Relaxed structures from a DFT study of Mg on Ga's site at the perfect basal screw dislocation in GaN (P63mc)

They can include metastable forms and reference structures, such as a clean host or a free molecule. Learned potentials proposed many of the starting structures, and made any amorphous part.

The defect in the perfect supercell (Ga287MgN288, net moment 1 μB), relaxed in r2SCAN:
576
Lattice="16.5425 -15.5511 0 16.5425 15.5511 0 0 0 12.7345" pbc="T T T"
N 18.381 -13.523 -0.001
N 14.703 -11.009 -0.001
N 20.23 -10.995 0.001
Ga 18.381 -10.384 -0.001
N 12.864 -8.418 0
N 18.381 -8.42 0
N 23.896 -8.418 0
Ga 9.189 -7.78 0
Ga 14.703 -7.779 0
Ga 20.218 -7.784 0
N 9.19 -5.827 0
N 14.703 -5.825 0
N 20.219 -5.828 0
N 25.734 -5.827 -0.001
Ga 7.35 -5.187 0.001
Ga 12.865 -5.188 0
Ga 18.381 -5.191 0
Ga 23.896 -5.188 -0.001
N 7.352 -3.235 0.002
N 12.866 -3.235 0.001
N 18.381 -3.237 0
N 23.895 -3.235 -0.001
N 29.407 -3.236 -0.001
Ga 3.689 -2.583 0.003
Ga 9.189 -2.596 0.002
Ga 14.704 -2.598 0.001
Ga 20.218 -2.598 0
Ga 25.733 -2.596 -0.001
N 3.77 -0.673 0.003
N 9.195 -0.643 0.001
N 14.705 -0.645 0
N 20.218 -0.645 -0.001
Ga 7.352 -0.007 0.001
Ga 12.867 -0.005 0.001
Ga 18.38 -0.007 0
N 7.354 1.949 0.002
N 12.867 1.948 0.001
N 18.38 1.946 0
N 23.894 1.948 -0.001
Ga 3.663 2.591 0.003
Ga 9.19 2.587 0.002
Ga 14.705 2.586 0.001
Ga 20.218 2.585 0
Ga 25.732 2.587 -0.001
N 9.192 4.541 0.001
N 14.705 4.538 0
N 20.218 4.537 0
N 25.732 4.54 -0.001
Ga 7.352 5.179 0.001
Ga 12.867 5.178 0
Ga 18.38 5.177 0
Ga 23.894 5.178 -0.001
N 12.866 7.13 0
N 18.381 7.128 0
N 23.895 7.13 0
Ga 9.191 7.771 0
Ga 14.705 7.768 0
Ga 20.217 7.771 0.001
N 14.703 9.717 0
N 20.218 9.721 0
Ga 18.381 10.375 -0.001
N 18.381 12.323 0
Ga 14.708 12.956 -0.001
N 15.621 -13.6 1.592
Ga 17.47 -12.961 1.58
N 11.946 -11.01 1.591
N 17.456 -10.995 1.601
Ga 15.623 -10.37 1.591
Ga 21.14 -10.37 1.592
N 10.108 -8.419 1.592
N 15.621 -8.415 1.592
N 21.14 -8.414 1.594
Ga 11.947 -7.78 1.592
Ga 17.462 -7.784 1.591
Ga 22.977 -7.779 1.593
N 6.435 -5.831 1.592
N 11.946 -5.827 1.592
N 17.461 -5.828 1.592
N 22.977 -5.826 1.591
Ga 10.108 -5.188 1.592
Ga 15.623 -5.19 1.592
Ga 21.138 -5.19 1.591
Ga 26.653 -5.188 1.591
N 4.601 -3.247 1.6
N 10.11 -3.235 1.593
N 15.623 -3.236 1.592
N 21.138 -3.236 1.591
N 26.652 -3.235 1.591
Ga 6.432 -2.593 1.596
Ga 11.947 -2.597 1.593
Ga 17.462 -2.598 1.592
Ga 22.976 -2.597 1.591
Ga 28.491 -2.595 1.591
N 6.456 -0.643 1.605
N 11.949 -0.643 1.593
N 17.461 -0.645 1.592
N 22.975 -0.644 1.591
N 28.486 -0.642 1.589
Ga 4.604 -0.01 1.582
Ga 10.11 -0.005 1.593
Ga 15.624 -0.006 1.592
Ga 21.137 -0.006 1.591
Ga 26.651 -0.004 1.589
Ga 32.172 -0.009 1.596
N 10.111 1.949 1.593
N 15.624 1.947 1.592
N 21.137 1.947 1.591
N 26.65 1.949 1.59
N 4.601 1.951 1.594
Ga 6.432 2.587 1.594
Ga 11.948 2.587 1.593
Ga 17.462 2.585 1.592
Ga 22.975 2.586 1.591
Ga 28.491 2.588 1.59
N 6.437 4.542 1.594
N 11.948 4.54 1.592
N 17.462 4.537 1.592
N 22.975 4.539 1.591
Ga 10.11 5.179 1.592
Ga 15.624 5.178 1.592
Ga 21.137 5.177 1.591
Ga 26.651 5.179 1.59
N 10.111 7.132 1.592
N 15.624 7.129 1.592
N 21.137 7.129 1.592
Ga 11.949 7.771 1.592
Ga 17.463 7.771 1.591
Ga 22.975 7.769 1.592
N 11.948 9.723 1.591
N 17.462 9.721 1.591
Ga 15.624 10.36 1.59
Ga 21.137 10.36 1.593
N 15.616 12.305 1.591
Ga 17.457 12.967 1.603
N 0.873 -0.672 1.67
N 18.381 -13.6 3.186
Ga 14.706 -12.964 3.181
N 14.701 -11.009 3.184
N 20.22 -11.009 3.184
Ga 12.866 -10.372 3.182
Ga 18.38 -10.37 3.184
N 12.865 -8.418 3.184
N 18.382 -8.414 3.186
N 23.897 -8.418 3.184
Ga 9.189 -7.78 3.184
Ga 14.704 -7.78 3.184
Ga 20.22 -7.779 3.185
N 9.19 -5.827 3.184
N 14.703 -5.826 3.184
N 20.219 -5.825 3.184
N 25.734 -5.826 3.183
Ga 7.351 -5.188 3.184
Ga 12.865 -5.189 3.184
Ga 18.38 -5.19 3.183
Ga 23.896 -5.188 3.183
N 7.355 -3.237 3.187
N 12.866 -3.235 3.184
N 18.38 -3.236 3.184
N 23.895 -3.235 3.183
N 29.407 -3.236 3.183
Ga 3.676 -2.595 3.183
Ga 9.191 -2.596 3.186
Ga 14.704 -2.598 3.184
Ga 20.218 -2.598 3.183
Ga 25.733 -2.596 3.183
N 3.68 -0.643 3.186
N 9.199 -0.643 3.189
N 14.705 -0.644 3.184
N 20.218 -0.645 3.183
N 25.731 -0.643 3.182
N 31.228 -0.643 3.191
Ga 1.828 -0.01 3.179
Ga 7.36 -0.003 3.19
Ga 12.867 -0.005 3.184
Ga 18.38 -0.006 3.183
Ga 23.893 -0.005 3.182
Ga 29.402 -0.002 3.183
N 12.867 1.948 3.185
N 18.38 1.946 3.184
N 23.894 1.948 3.183
N 7.357 1.951 3.187
N 29.405 1.951 3.183
Ga 3.675 2.584 3.181
Ga 9.192 2.589 3.186
Ga 14.705 2.586 3.184
Ga 20.218 2.586 3.183
Ga 25.732 2.587 3.182
N 9.193 4.542 3.185
N 14.705 4.539 3.184
N 20.218 4.538 3.183
N 25.732 4.54 3.183
Ga 7.354 5.179 3.184
Ga 12.867 5.179 3.184
Ga 18.38 5.177 3.183
Ga 23.894 5.178 3.183
N 12.867 7.131 3.184
N 18.38 7.129 3.184
N 23.894 7.131 3.184
Ga 9.192 7.771 3.184
Ga 14.706 7.77 3.184
Ga 20.219 7.768 3.185
N 14.704 9.721 3.184
N 20.22 9.717 3.186
Ga 12.868 10.363 3.182
Ga 18.382 10.36 3.184
N 18.385 12.304 3.19
Ga 14.706 12.958 3.181
N 15.623 -13.602 4.774
Ga 17.463 -12.964 4.773
N 11.945 -11.009 4.775
N 17.461 -11.008 4.777
Ga 15.623 -10.373 4.774
Ga 21.137 -10.373 4.775
N 10.108 -8.419 4.776
N 15.623 -8.418 4.775
N 21.139 -8.418 4.776
Ga 11.947 -7.78 4.775
Ga 17.462 -7.78 4.776
Ga 22.977 -7.78 4.776
N 6.433 -5.828 4.776
N 11.947 -5.827 4.776
N 17.461 -5.826 4.776
N 22.976 -5.826 4.775
Ga 10.108 -5.188 4.776
Ga 15.623 -5.189 4.775
Ga 21.138 -5.189 4.775
Ga 26.653 -5.188 4.774
N 4.597 -3.236 4.778
N 10.111 -3.235 4.777
N 15.623 -3.235 4.776
N 21.138 -3.235 4.775
N 26.651 -3.235 4.775
Ga 6.433 -2.595 4.777
Ga 11.948 -2.597 4.777
Ga 17.462 -2.598 4.775
Ga 22.976 -2.597 4.775
Ga 28.491 -2.595 4.775
N 0.92 -0.643 4.79
N 6.437 -0.642 4.779
N 11.951 -0.644 4.777
N 17.462 -0.645 4.775
N 22.974 -0.644 4.774
N 28.482 -0.643 4.775
Ga 4.595 -0.004 4.773
Ga 10.113 -0.004 4.778
Ga 15.624 -0.006 4.775
Ga 21.137 -0.006 4.774
Ga 26.648 -0.004 4.774
Ga 32.167 -0.006 4.771
N 10.112 1.949 4.778
N 15.624 1.947 4.776
N 21.137 1.947 4.775
N 26.649 1.949 4.774
N 4.598 1.95 4.777
Ga 6.434 2.588 4.777
Ga 11.949 2.588 4.777
Ga 17.462 2.586 4.776
Ga 22.975 2.586 4.775
Ga 28.489 2.588 4.775
N 6.435 4.542 4.777
N 11.949 4.54 4.776
N 17.462 4.538 4.775
N 22.975 4.539 4.775
Ga 10.111 5.18 4.776
Ga 15.624 5.178 4.776
Ga 21.137 5.177 4.775
Ga 26.651 5.179 4.774
N 10.111 7.133 4.776
N 15.624 7.13 4.776
N 21.138 7.129 4.776
Ga 11.949 7.771 4.776
Ga 17.462 7.769 4.776
Ga 22.975 7.771 4.776
N 11.948 9.724 4.775
N 17.461 9.72 4.776
Ga 15.625 10.364 4.774
Ga 21.136 10.364 4.775
N 15.624 12.316 4.774
Ga 17.465 12.958 4.775
N 18.382 -13.598 6.367
Ga 14.706 -12.965 6.366
N 14.703 -11.01 6.366
N 20.22 -11.008 6.368
Ga 12.866 -10.372 6.366
Ga 18.38 -10.373 6.367
N 12.865 -8.418 6.367
N 18.381 -8.417 6.367
N 23.896 -8.418 6.368
Ga 9.189 -7.78 6.367
Ga 14.704 -7.781 6.367
Ga 20.219 -7.781 6.368
N 9.189 -5.827 6.368
N 14.704 -5.827 6.367
N 20.219 -5.826 6.367
N 25.733 -5.827 6.367
Ga 7.351 -5.188 6.368
Ga 12.866 -5.189 6.367
Ga 18.381 -5.189 6.367
Ga 23.895 -5.189 6.367
N 7.353 -3.235 6.369
N 12.867 -3.235 6.368
N 18.381 -3.235 6.367
N 23.894 -3.235 6.367
N 29.409 -3.235 6.366
Ga 3.676 -2.595 6.369
Ga 9.19 -2.596 6.369
Ga 14.705 -2.597 6.368
Ga 20.219 -2.597 6.367
Ga 25.732 -2.596 6.366
N 3.68 -0.642 6.368
N 9.193 -0.643 6.369
N 14.706 -0.644 6.368
N 20.218 -0.644 6.367
N 25.728 -0.643 6.365
N 31.243 -0.643 6.364
Ga 1.841 -0.001 6.366
Ga 7.352 -0.003 6.369
Ga 12.869 -0.005 6.368
Ga 18.38 -0.006 6.367
Ga 23.892 -0.005 6.366
Ga 29.407 -0.004 6.364
N 12.868 1.948 6.368
N 18.38 1.947 6.367
N 23.893 1.948 6.366
N 29.407 1.95 6.365
N 7.354 1.95 6.369
Ga 3.677 2.588 6.369
Ga 9.191 2.588 6.369
Ga 14.706 2.586 6.368
Ga 20.218 2.585 6.367
Ga 25.731 2.588 6.366
N 9.192 4.541 6.368
N 14.705 4.539 6.367
N 20.218 4.538 6.367
N 25.731 4.541 6.366
Ga 7.352 5.18 6.368
Ga 12.868 5.179 6.367
Ga 18.381 5.177 6.367
Ga 23.893 5.179 6.367
N 12.867 7.132 6.367
N 18.381 7.129 6.367
N 23.894 7.132 6.367
Ga 9.191 7.771 6.368
Ga 14.706 7.771 6.367
Ga 20.218 7.77 6.368
N 14.705 9.724 6.366
N 20.219 9.722 6.368
Ga 12.868 10.364 6.366
Ga 18.381 10.363 6.367
N 18.382 12.313 6.367
Ga 14.707 12.956 6.367
N 0.919 -0.643 7.942
N 15.622 -13.602 7.957
Ga 17.463 -12.964 7.962
N 11.945 -11.009 7.957
N 17.461 -11.008 7.957
Ga 15.623 -10.373 7.958
Ga 21.137 -10.373 7.96
N 10.108 -8.418 7.959
N 15.623 -8.418 7.958
N 21.139 -8.418 7.959
Ga 11.947 -7.78 7.959
Ga 17.462 -7.78 7.959
Ga 22.976 -7.78 7.96
N 6.433 -5.828 7.959
N 11.946 -5.827 7.959
N 17.461 -5.826 7.958
N 22.976 -5.826 7.959
Ga 10.108 -5.188 7.959
Ga 15.623 -5.189 7.959
Ga 21.138 -5.189 7.959
Ga 26.653 -5.188 7.958
N 4.597 -3.236 7.96
N 10.11 -3.235 7.96
N 15.623 -3.235 7.959
N 21.138 -3.235 7.959
N 26.651 -3.235 7.957
Ga 6.433 -2.595 7.961
Ga 11.948 -2.597 7.96
Ga 17.462 -2.598 7.96
Ga 22.976 -2.597 7.959
Ga 28.49 -2.595 7.958
N 6.436 -0.642 7.959
N 11.95 -0.644 7.959
N 17.462 -0.645 7.959
N 22.974 -0.644 7.958
N 28.481 -0.643 7.953
Ga 4.594 -0.004 7.963
Ga 10.112 -0.004 7.958
Ga 15.624 -0.006 7.96
Ga 21.137 -0.006 7.959
Ga 26.647 -0.004 7.955
Ga 32.166 -0.007 7.957
N 10.111 1.949 7.96
N 15.624 1.947 7.96
N 21.137 1.947 7.959
N 26.649 1.949 7.957
N 4.597 1.95 7.96
Ga 6.433 2.588 7.962
Ga 11.949 2.588 7.96
Ga 17.462 2.586 7.959
Ga 22.975 2.586 7.959
Ga 28.489 2.588 7.957
N 6.435 4.542 7.96
N 11.949 4.54 7.959
N 17.462 4.538 7.959
N 22.975 4.539 7.958
Ga 10.11 5.18 7.959
Ga 15.624 5.178 7.959
Ga 21.137 5.177 7.959
Ga 26.65 5.18 7.958
N 10.111 7.133 7.959
N 15.624 7.129 7.958
N 21.138 7.129 7.959
Ga 11.949 7.771 7.959
Ga 17.462 7.769 7.959
Ga 22.974 7.771 7.96
N 11.948 9.724 7.958
N 17.461 9.72 7.958
Ga 15.625 10.364 7.959
Ga 21.136 10.364 7.96
N 15.624 12.316 7.958
Ga 17.464 12.959 7.961
N 18.38 -13.6 9.548
N 14.701 -11.009 9.548
Ga 12.865 -10.372 9.549
Ga 18.38 -10.37 9.55
N 18.382 -8.414 9.549
N 29.406 -3.236 9.548
N 9.197 -0.643 9.549
N 25.73 -0.643 9.549
N 31.224 -0.643 9.537
Ga 7.358 -0.002 9.547
Ga 23.893 -0.005 9.55
Ga 29.401 -0.003 9.544
N 29.404 1.951 9.548
Ga 25.732 2.587 9.55
N 25.732 4.54 9.55
N 14.704 9.72 9.549
N 20.219 9.717 9.55
Ga 12.868 10.363 9.55
N 18.384 12.304 9.545
Ga 14.705 -12.965 9.552
N 20.219 -11.009 9.551
N 12.865 -8.418 9.55
N 23.897 -8.418 9.551
Ga 9.189 -7.78 9.551
Ga 14.704 -7.78 9.55
Ga 20.219 -7.779 9.551
N 9.19 -5.827 9.551
N 14.703 -5.826 9.55
N 20.219 -5.825 9.55
N 25.734 -5.827 9.55
Ga 7.35 -5.188 9.552
Ga 12.865 -5.188 9.551
Ga 18.38 -5.19 9.551
Ga 23.896 -5.188 9.55
N 7.354 -3.236 9.551
N 12.866 -3.235 9.552
N 18.381 -3.236 9.551
N 23.895 -3.235 9.55
Ga 3.674 -2.594 9.555
Ga 9.19 -2.596 9.552
Ga 14.704 -2.598 9.552
Ga 20.219 -2.598 9.551
Ga 25.733 -2.596 9.55
N 3.678 -0.643 9.551
N 14.705 -0.644 9.551
N 20.218 -0.645 9.55
Ga 1.825 -0.01 9.553
Ga 12.867 -0.005 9.551
Ga 18.38 -0.006 9.551
N 12.867 1.948 9.552
N 18.38 1.946 9.551
N 23.894 1.948 9.55
N 7.356 1.951 9.551
Ga 3.674 2.584 9.557
Ga 9.191 2.588 9.552
Ga 14.705 2.586 9.552
Ga 20.218 2.586 9.551
N 9.193 4.542 9.551
N 14.705 4.538 9.551
N 20.218 4.538 9.551
Ga 7.353 5.179 9.551
Ga 12.867 5.179 9.551
Ga 18.38 5.177 9.551
Ga 23.894 5.178 9.55
N 12.867 7.131 9.551
N 18.38 7.129 9.551
N 23.894 7.131 9.551
Ga 9.191 7.771 9.551
Ga 14.705 7.77 9.55
Ga 20.218 7.768 9.551
Ga 18.381 10.361 9.55
Ga 14.704 12.958 9.552
N 15.62 -13.601 11.138
N 11.945 -11.009 11.141
N 17.456 -10.995 11.133
Ga 15.622 -10.37 11.14
Ga 21.139 -10.37 11.143
N 10.108 -8.419 11.142
N 15.62 -8.414 11.142
N 21.14 -8.415 11.141
Ga 11.947 -7.78 11.143
Ga 17.462 -7.784 11.144
Ga 22.977 -7.78 11.143
N 6.434 -5.83 11.143
N 11.946 -5.827 11.143
N 17.461 -5.828 11.143
N 22.977 -5.826 11.142
Ga 10.108 -5.188 11.143
Ga 15.623 -5.19 11.142
Ga 21.138 -5.19 11.143
Ga 26.653 -5.188 11.142
N 4.6 -3.246 11.138
N 10.109 -3.235 11.144
N 15.623 -3.236 11.143
N 21.138 -3.236 11.143
N 26.651 -3.235 11.142
Ga 6.431 -2.593 11.144
Ga 11.947 -2.597 11.144
Ga 17.462 -2.598 11.143
Ga 22.976 -2.597 11.142
Ga 28.491 -2.595 11.142
N 0.872 -0.673 11.066
N 6.453 -0.643 11.134
N 11.949 -0.643 11.143
N 17.461 -0.645 11.143
N 22.975 -0.644 11.142
N 28.485 -0.643 11.14
Ga 10.11 -0.004 11.143
Ga 15.624 -0.006 11.143
Ga 21.137 -0.006 11.142
Ga 26.651 -0.004 11.141
Ga 32.172 -0.011 11.127
N 10.111 1.949 11.144
N 15.624 1.947 11.143
N 21.137 1.947 11.142
N 26.65 1.949 11.141
N 4.599 1.951 11.143
Ga 6.431 2.587 11.145
Ga 11.948 2.587 11.144
Ga 17.462 2.585 11.143
Ga 22.975 2.586 11.142
Ga 28.49 2.588 11.142
N 6.437 4.542 11.142
N 11.948 4.539 11.143
N 17.462 4.537 11.143
N 22.975 4.539 11.142
Ga 10.11 5.179 11.143
Ga 15.624 5.178 11.143
Ga 21.137 5.178 11.143
Ga 26.651 5.179 11.142
N 10.11 7.132 11.143
N 15.624 7.129 11.142
N 21.137 7.129 11.143
Ga 11.949 7.771 11.143
Ga 17.462 7.771 11.144
Ga 22.975 7.77 11.143
N 11.948 9.723 11.142
N 17.462 9.721 11.143
Ga 15.623 10.361 11.142
Ga 21.136 10.36 11.142
N 15.615 12.304 11.141
Ga 17.455 12.969 11.133
Ga 17.468 -12.961 11.156
Ga 4.6 -0.009 11.153
Ga 14.709 -12.968 12.733
Ga 12.867 -10.373 12.733
N 25.73 -0.643 12.733
N 31.243 -0.643 12.732
Mg 1.839 -0.018 12.729
Ga 23.894 -0.005 12.733
Ga 29.412 -0.005 12.731
N 29.407 1.95 12.732
Ga 12.869 10.363 12.733
